Relaxed point defects in ZnS (F-43m)

Each is one defect in a periodic cell, named by the atoms that it adds and removes. Nearby atoms may have rearranged, and its site needn't be the most stable one. Unless it was free, the lattice is the bulk crystal's, which may come from another functional.

N in place of one S atom (NS26Zn27, charge +1), relaxed in r2SCAN:
54
Lattice="-8.0836 0 8.0836 0 8.0836 8.0836 -8.0836 8.0836 0" pbc="T T T"
Zn -10.777 8.082 2.74
Zn -2.874 5.572 2.943
Zn -5.165 7.864 2.966
Zn -7.826 10.522 2.999
S -4.003 3.964 4.013
S -6.784 6.747 4.032
S -9.443 9.381 4.168
Zn -5.34 5.39 5.326
Zn -10.777 5.394 5.389
Zn -13.487 8.109 5.44
Zn -8.102 8.049 5.514
Zn -10.809 10.758 5.517
Zn -5.354 10.802 5.512
Zn -8.061 13.507 5.517
S -6.709 4.05 6.538
S -4.037 6.729 6.697
S -9.451 6.672 6.827
S -6.717 9.409 6.786
S -9.44 12.131 6.793
S -12.247 9.47 6.872
Zn -7.968 5.309 7.999
Zn -2.722 5.416 8.12
Zn -10.78 8.142 8.08
Zn -5.362 8.058 8.11
Zn -8.083 10.775 8.105
Zn -5.446 13.478 8.079
Zn -8.109 0.357 8.187
Zn -5.757 2.714 8.195
N -7.461 2.062 9.115
S -8.752 3.356 9.127
S -12.118 6.723 9.436
S -6.728 6.679 9.417
S -9.44 9.434 9.449
S -3.988 9.418 9.416
S -12.237 12.111 9.392
S -6.744 12.128 9.443
S -9.425 14.923 9.396
Zn -8.043 8.088 10.717
Zn -5.391 10.742 10.715
Zn -10.821 10.835 10.701
Zn -8.134 13.516 10.701
Zn -13.466 13.475 10.821
S -9.473 12.166 12.046
S -9.355 6.697 12.102
S -6.713 9.406 12.08
S -12.14 9.48 12.121
S -12.142 14.832 12.175
S -14.775 12.137 12.25
Zn -8.103 10.801 13.326
Zn -10.779 8.037 13.411
S -9.443 9.404 14.621
S -12.064 12.144 14.911
S -14.858 14.941 14.95
Zn -10.7 10.665 16.08

N in place of one S atom (NS26Zn27, charge +3, atomic moments summing to 1.3 μB), loosely relaxed in r2SCAN:
54
Lattice="-8.0836 0 8.0836 0 8.0836 8.0836 -8.0836 8.0836 0" pbc="T T T"
Zn -2.96 5.655 3.022
Zn -5.17 7.868 2.99
Zn -8.141 10.835 3.491
S -6.807 6.761 4.04
S -4.019 3.974 4.052
S -9.545 9.333 4.238
Zn -5.364 5.419 5.315
Zn -8.083 8.05 5.528
Zn -5.353 10.782 5.524
Zn -10.846 10.785 5.568
Zn -8.088 13.553 5.57
S -6.734 4.053 6.55
S -4.046 6.737 6.696
S -9.463 6.675 6.809
S -12.204 9.398 6.825
S -6.727 9.418 6.796
S -9.447 12.144 6.8
Zn -2.865 10.506 7.842
Zn -7.803 5.547 7.857
Zn -5.46 2.773 7.988
Zn -2.735 5.424 8.1
Zn -10.762 8.121 8.115
Zn -5.363 8.064 8.1
Zn -8.093 10.787 8.111
Zn -5.433 13.463 8.118
N -7.327 1.927 8.824
S -8.412 3.005 9.231
S -12.138 6.741 9.442
S -9.439 9.435 9.44
S -12.209 12.107 9.405
S -6.751 12.13 9.44
S -9.42 14.884 9.404
S -6.725 6.716 9.457
S -4.024 9.423 9.454
Zn -10.805 10.814 10.711
Zn -8.116 13.5 10.723
Zn -8.084 8.112 10.75
Zn -5.418 10.786 10.751
Zn -13.436 13.494 10.785
Zn -10.787 16.146 10.777
S -9.364 6.71 12.139
S -6.717 9.409 12.09
S -12.152 9.503 12.127
S -9.485 12.169 12.05
S -12.119 14.827 12.146
S -14.723 12.242 12.323
Zn -8.112 10.812 13.287
Zn -10.807 8.058 13.398
Zn -5.399 8.1 13.463
Zn -10.772 13.472 13.457
S -9.449 9.429 14.631
S -12.079 12.166 14.893
S -14.795 14.905 14.918
Zn -8.181 8.152 16.073

N in place of one S atom (NS26Zn27, charge +2, atomic moments summing to 0.7 μB), loosely relaxed in r2SCAN:
54
Lattice="-8.0836 0 8.0836 0 8.0836 8.0836 -8.0836 8.0836 0" pbc="T T T"
Zn -2.938 5.63 2.971
Zn -5.185 7.878 2.971
Zn -8.174 10.882 3.319
S -4.006 3.972 4.022
S -6.808 6.76 4.025
S -9.508 9.354 4.22
Zn -5.361 5.411 5.308
Zn -5.391 0.011 5.399
Zn -10.765 5.382 5.411
Zn -8.083 8.036 5.541
Zn -5.33 10.78 5.545
Zn -10.847 10.774 5.559
Zn -8.072 13.544 5.556
S -6.713 4.048 6.529
S -4.058 6.743 6.688
S -6.732 9.425 6.797
S -9.446 12.139 6.795
S -9.433 6.649 6.853
S -12.217 9.417 6.852
Zn -7.888 5.351 7.999
Zn -2.642 10.582 8.005
Zn -8.115 0.209 8.062
Zn -5.591 2.716 8.091
Zn -2.734 5.435 8.098
Zn -10.752 8.12 8.104
Zn -5.377 8.07 8.103
Zn -8.094 10.786 8.122
Zn -5.424 13.449 8.099
N -7.38 1.981 8.762
S -8.55 3.136 9.121
S -12.145 6.747 9.437
S -6.726 6.695 9.444
S -4.01 9.414 9.439
S -12.226 12.117 9.391
S -6.747 12.131 9.448
S -9.424 14.924 9.386
S -9.442 9.436 9.455
Zn -8.067 8.097 10.735
Zn -10.811 10.838 10.707
Zn -5.405 10.761 10.729
Zn -8.137 13.512 10.698
Zn -13.439 13.498 10.804
Zn -10.795 16.147 10.801
S -9.476 12.175 12.048
S -9.364 6.689 12.109
S -6.711 9.401 12.083
S -12.156 9.499 12.108
S -12.113 14.813 12.177
S -14.73 12.201 12.309
Zn -8.109 10.8 13.295
Zn -10.812 8.047 13.385
S -9.454 9.4 14.595
S -12.033 12.125 14.941
S -14.807 14.914 14.931

N in place of one S atom (NS63Zn64, charge -1), relaxed in r2SCAN:
128
Lattice="-10.7781 0 10.7781 0 10.7781 10.7781 -10.7781 10.7781 0" pbc="T T T"
Zn -5.38 2.69 2.688
Zn -8.089 5.4 2.688
Zn -10.78 8.123 2.696
Zn -13.436 10.778 2.697
S -4.04 4.037 4.039
S -6.739 6.737 4.039
S -9.411 9.476 3.997
S -12.081 12.145 3.998
Zn -8.089 2.69 5.398
Zn -10.778 5.391 5.391
Zn -5.391 5.389 5.387
Zn -13.47 8.086 5.387
Zn -8.101 8.117 5.357
Zn -16.166 10.778 5.391
Zn -10.78 10.778 5.352
Zn -13.442 13.457 5.358
S -6.739 4.037 6.738
S -9.423 6.735 6.736
S -4.042 6.736 6.736
S -12.122 9.432 6.734
S -6.74 9.433 6.734
S -14.82 12.131 6.737
S -9.43 12.124 6.724
S -12.122 14.816 6.735
Zn -10.778 2.698 8.123
Zn -13.47 5.387 8.086
Zn -8.1 5.359 8.114
Zn -16.169 8.085 8.085
Zn -10.778 8.082 8.082
Zn -5.391 8.087 8.085
Zn -18.859 10.779 8.12
Zn -13.474 10.778 8.082
Zn -8.089 10.785 8.075
Zn -16.198 13.457 8.115
Zn -10.772 13.468 8.074
Zn -13.471 16.167 8.085
S -12.121 6.731 9.435
S -6.739 6.734 9.434
S -14.822 9.432 9.434
S -9.428 9.431 9.432
S -4.039 9.433 9.435
S -12.124 12.127 9.432
S -6.738 12.122 9.433
S -14.821 14.816 9.434
S -9.434 14.817 9.432
S -12.122 17.515 9.434
S -9.408 3.996 9.478
S -17.558 12.144 9.476
Zn -13.434 2.698 10.778
Zn -16.165 5.391 10.778
Zn -10.779 5.353 10.777
Zn -18.86 8.123 10.777
Zn -13.474 8.082 10.778
Zn -8.089 8.076 10.784
Zn -16.203 10.778 10.776
Zn -10.779 10.778 10.777
Zn -5.38 10.785 10.784
Zn -13.481 13.468 10.783
Zn -8.083 13.475 10.777
Zn -16.198 16.138 10.794
Zn -10.772 16.178 10.784
Zn -13.44 18.895 10.796
Zn -21.339 10.998 10.996
Zn -19.08 13.257 10.997
S -12.079 3.996 12.148
S -14.82 6.735 12.133
S -9.43 6.723 12.126
S -12.124 9.431 12.128
S -6.737 9.431 12.123
S -17.559 9.476 12.145
N -20.209 12.125 12.126
S -14.831 12.124 12.126
S -9.431 12.124 12.126
S -4.029 12.124 12.125
S -17.56 14.774 12.104
S -12.124 14.817 12.122
S -6.738 14.817 12.129
S -14.819 17.513 12.118
S -9.431 17.527 12.126
S -12.08 20.254 12.106
Zn -19.079 10.997 13.256
Zn -21.339 13.257 13.255
Zn -13.442 5.359 13.456
Zn -16.199 8.117 13.455
Zn -10.772 8.076 13.467
Zn -13.481 10.785 13.467
Zn -8.082 10.778 13.474
Zn -16.205 13.476 13.473
Zn -10.779 13.475 13.473
Zn -18.86 16.131 13.474
Zn -13.474 16.17 13.473
Zn -16.165 18.861 13.473
S -12.122 6.733 14.817
S -14.822 9.433 14.816
S -9.433 9.431 14.819
S -17.56 12.104 14.773
S -12.123 12.122 14.818
S -6.737 12.127 14.819
S -20.23 14.774 14.775
S -14.822 14.814 14.816
S -9.427 14.817 14.818
S -17.517 17.51 14.817
S -12.121 17.516 14.817
S -14.817 20.21 14.818
Zn -16.199 10.797 16.135
Zn -18.861 13.476 16.129
Zn -21.539 16.138 16.137
Zn -13.471 8.087 16.165
Zn -10.772 10.785 16.176
Zn -13.474 13.473 16.169
Zn -16.169 16.165 16.165
Zn -18.861 18.861 16.169
S -12.121 9.433 17.517
S -14.819 12.116 17.515
S -9.431 12.124 17.527
S -17.518 14.814 17.512
S -12.121 14.814 17.518
S -20.215 17.513 17.515
S -14.819 17.511 17.514
S -17.517 20.21 17.518
Zn -13.44 10.797 18.894
Zn -16.165 13.473 18.86
Zn -18.861 16.169 18.86
Zn -21.538 18.895 18.894
S -14.816 14.814 20.213
S -17.517 17.516 20.213
S -12.078 12.104 20.256
S -20.228 20.254 20.254

N in place of one S atom (NS63Zn64, atomic moments summing to 0.8 μB), relaxed in r2SCAN:
128
Lattice="-10.7781 0 10.7781 0 10.7781 10.7781 -10.7781 10.7781 0" pbc="T T T"
Zn -10.78 8.115 2.695
Zn -13.442 10.778 2.693
S -4.038 4.034 4.039
S -6.739 6.734 4.039
S -9.411 9.472 3.997
S -12.075 12.137 3.992
Zn -5.389 0.001 5.39
Zn -10.778 5.39 5.391
Zn -5.39 5.389 5.388
Zn -13.472 8.085 5.389
Zn -8.097 8.113 5.361
Zn -10.777 10.778 5.359
Zn -13.441 13.461 5.357
S -6.739 4.034 6.741
S -9.424 6.733 6.738
S -4.042 6.731 6.736
S -12.123 9.432 6.733
S -6.739 9.43 6.735
S -14.82 12.129 6.737
S -9.43 12.123 6.725
S -12.122 14.812 6.733
Zn -10.783 2.695 8.116
Zn -13.469 5.386 8.087
Zn -8.099 5.362 8.113
Zn -2.694 5.389 8.084
Zn -16.167 8.084 8.084
Zn -10.777 8.084 8.083
Zn -5.39 8.086 8.084
Zn -18.863 10.778 8.113
Zn -13.474 10.779 8.083
Zn -8.087 10.783 8.077
Zn -16.2 13.461 8.116
Zn -10.773 13.468 8.077
S -12.123 6.733 9.434
S -6.74 6.729 9.434
S -14.824 9.432 9.434
S -9.429 9.43 9.432
S -4.04 9.43 9.434
S -12.125 12.125 9.431
S -6.738 12.122 9.432
S -14.824 14.812 9.434
S -9.433 14.817 9.431
S -12.123 17.512 9.433
S -9.414 3.992 9.48
S -17.565 12.137 9.482
Zn -13.44 2.695 10.774
Zn -16.166 5.39 10.779
Zn -10.78 5.365 10.776
Zn -18.861 8.114 10.777
Zn -13.474 8.084 10.779
Zn -8.088 8.079 10.782
Zn -16.198 10.778 10.78
Zn -10.779 10.778 10.778
Zn -5.383 10.783 10.782
Zn -13.479 13.468 10.783
Zn -8.083 13.475 10.777
Zn -16.197 16.14 10.793
Zn -10.774 16.174 10.783
Zn -13.445 18.891 10.79
Zn -21.344 10.989 10.989
Zn -19.082 13.271 10.995
S -12.076 3.992 12.143
S -14.818 6.733 12.132
S -9.431 6.725 12.126
S -12.125 9.429 12.127
S -6.737 9.429 12.124
S -17.56 9.472 12.145
N -20.209 12.112 12.126
S -14.83 12.123 12.127
S -9.431 12.124 12.125
S -4.03 12.122 12.125
S -17.564 14.77 12.108
S -12.125 14.817 12.123
S -6.736 14.817 12.128
S -14.821 17.511 12.119
S -9.431 17.522 12.126
S -12.08 20.25 12.106
Zn -19.074 10.989 13.262
Zn -21.337 13.271 13.256
Zn -13.443 5.362 13.457
Zn -16.196 8.113 13.46
Zn -10.775 8.079 13.469
Zn -5.388 8.084 13.472
Zn -13.479 10.783 13.469
Zn -8.083 10.778 13.473
Zn -16.2 13.474 13.477
Zn -10.779 13.475 13.474
Zn -5.382 13.468 13.467
Zn -18.86 16.144 13.474
Zn -13.474 16.169 13.472
Zn -8.088 16.174 13.468
S -12.122 6.729 14.817
S -14.821 9.43 14.817
S -9.432 9.429 14.819
S -17.561 12.101 14.774
S -12.124 12.122 14.819
S -6.736 12.125 14.82
S -20.226 14.771 14.772
S -14.823 14.814 14.817
S -9.428 14.817 14.82
S -17.517 17.511 14.818
S -12.124 17.516 14.819
S -14.815 20.21 14.818
Zn -16.196 10.794 16.139
Zn -18.858 13.474 16.135
Zn -21.541 16.141 16.138
Zn -13.472 8.086 16.166
Zn -8.085 8.084 16.169
Zn -10.775 10.783 16.173
Zn -13.474 13.472 16.169
Zn -8.089 13.468 16.174
Zn -16.17 16.164 16.164
S -12.123 9.43 17.516
S -14.82 12.115 17.515
S -9.432 12.123 17.525
S -17.517 14.815 17.512
S -12.122 14.814 17.518
S -20.215 17.511 17.514
S -14.819 17.509 17.515
S -17.516 20.21 17.52
Zn -13.444 10.794 18.89
Zn -16.166 13.472 18.861
Zn -18.862 16.169 18.86
Zn -21.544 18.891 18.89
S -14.816 14.814 20.213
S -17.515 17.516 20.211
S -12.078 12.101 20.256
S -20.228 20.25 20.254
